Relaxed structures: Pnma MoO3(100) on P4/nmm LaOF(101)

2 cells of MoO3(100) on 1 of LaOF(101), with [001] along [010]; the film is strained by +4.0% and −4.0% in the plane and +0.5% along its normal. The learned potential PET-MAD placed the film on the substrate, for up to three pairs of terminations. DFT then relaxed up to 6 Å on each side of the interface, with the rest of the substrate held and the rest of the film rigid, and the same atoms of each slab alone.

The interface (12 F, 12 La, 12 Mo and 48 O atoms), relaxed in r2SCAN+rVV10:
84
Lattice="4.0587 0 0 0 7.0767 0 0 0 53.76" pbc="T T F"
O 2.03 1.323 6.731
F 0.004 4.91 6.747
La 0.003 0.354 7.413
La 2.028 3.521 7.621
O 0.001 2.499 8.371
F 2.031 6.055 8.403
F 0.003 0.146 9.975
O 2.029 3.666 9.989
La 0 2.652 10.725
La 2.026 5.861 10.943
F 2.029 1.304 11.671
O 0 4.842 11.671
F 0 2.468 13.334
O 2.029 6.006 13.334
La 0 4.979 14.053
La 2.029 1.121 14.277
O 0 0.093 14.996
F 2.029 3.632 14.996
O 2.029 1.257 16.659
F 0 4.796 16.659
La 0 0.23 17.378
La 2.029 3.449 17.601
O 0 2.421 18.321
F 2.029 5.96 18.321
F 0 0.047 19.983
O 2.029 3.585 19.983
La 0 2.561 20.715
La 2.03 5.781 20.925
F 2.031 1.203 21.662
O 0.001 4.756 21.671
F 0.006 2.338 23.251
O 2.03 5.937 23.286
La 0.004 4.908 24.036
La 2.029 1.011 24.225
F 2.045 3.49 24.789
O 4.052 0.024 24.931
O 1.823 5.313 26.824
O 1.833 1.651 26.869
Mo 1.601 1.714 28.53
Mo 1.612 5.269 28.485
O 3.939 1.719 28.696
O 3.948 5.261 28.658
O 2.013 3.495 29.066
O 2.011 7.025 29.121
O 1.964 1.72 30.88
O 1.963 5.25 30.896
O 0.028 3.484 31.274
O 0.025 7.027 31.277
Mo 2.371 3.486 31.486
Mo 2.369 7.022 31.483
O 2.164 3.485 33.145
O 2.164 7.023 33.145
O 0.149 1.724 33.663
O 0.149 5.263 33.663
Mo 0.35 1.727 35.326
Mo 0.35 5.266 35.326
O 2.06 1.758 35.557
O 2.06 5.296 35.557
O 4.003 3.504 35.915
O 4.003 7.042 35.915
O 0.004 1.722 37.78
O 0.004 5.26 37.78
O 1.945 3.474 38.146
O 1.945 7.013 38.146
Mo 3.656 3.494 38.368
Mo 3.656 7.032 38.368
O 3.852 3.492 40.031
O 3.852 7.031 40.031
O 1.846 1.733 40.566
O 1.846 5.271 40.566
Mo 1.657 1.73 42.23
Mo 1.657 5.268 42.23
O 4.005 1.728 42.45
O 4.005 5.267 42.45
O 2.063 3.499 42.822
O 2.063 7.037 42.822
O 2.014 1.731 44.672
O 2.014 5.269 44.672
O 0.074 3.499 45.085
O 0.074 7.037 45.085
Mo 2.41 3.499 45.275
Mo 2.41 7.037 45.275
O 2.194 3.502 46.927
O 2.194 7.04 46.927

The strained slab of Pnma MoO3(100) alone (12 Mo and 36 O atoms), relaxed in r2SCAN+rVV10:
48
Lattice="4.0587 0 0 0 7.0767 0 0 0 33.6" pbc="T T F"
O 1.835 1.72 6.792
O 1.835 5.259 6.792
Mo 1.615 1.72 8.445
Mo 1.615 5.259 8.445
O 3.952 1.719 8.629
O 3.951 5.258 8.629
O 2.018 3.489 9.04
O 2.018 7.027 9.04
O 1.98 1.719 10.841
O 1.98 5.258 10.841
O 0.044 3.489 11.226
O 0.044 7.027 11.226
Mo 2.388 3.489 11.43
Mo 2.388 7.027 11.43
O 2.181 3.488 13.09
O 2.181 7.026 13.09
O 0.166 1.727 13.607
O 0.166 5.266 13.607
Mo 0.367 1.73 15.271
Mo 0.367 5.269 15.271
O 2.077 1.76 15.502
O 2.077 5.299 15.502
O 4.021 3.507 15.86
O 4.021 7.045 15.86
O 0.021 1.724 17.725
O 0.021 5.263 17.725
O 1.962 3.477 18.091
O 1.962 7.016 18.091
Mo 3.673 3.497 18.312
Mo 3.673 7.035 18.312
O 3.869 3.495 19.976
O 3.869 7.034 19.976
O 1.863 1.736 20.511
O 1.863 5.274 20.511
Mo 1.675 1.732 22.175
Mo 1.675 5.271 22.175
O 4.022 1.731 22.395
O 4.022 5.27 22.395
O 2.08 3.502 22.767
O 2.08 7.04 22.767
O 2.031 1.734 24.617
O 2.031 5.272 24.617
O 0.091 3.502 25.03
O 0.091 7.04 25.03
Mo 2.428 3.502 25.22
Mo 2.428 7.04 25.22
O 2.211 3.505 26.872
O 2.211 7.043 26.872
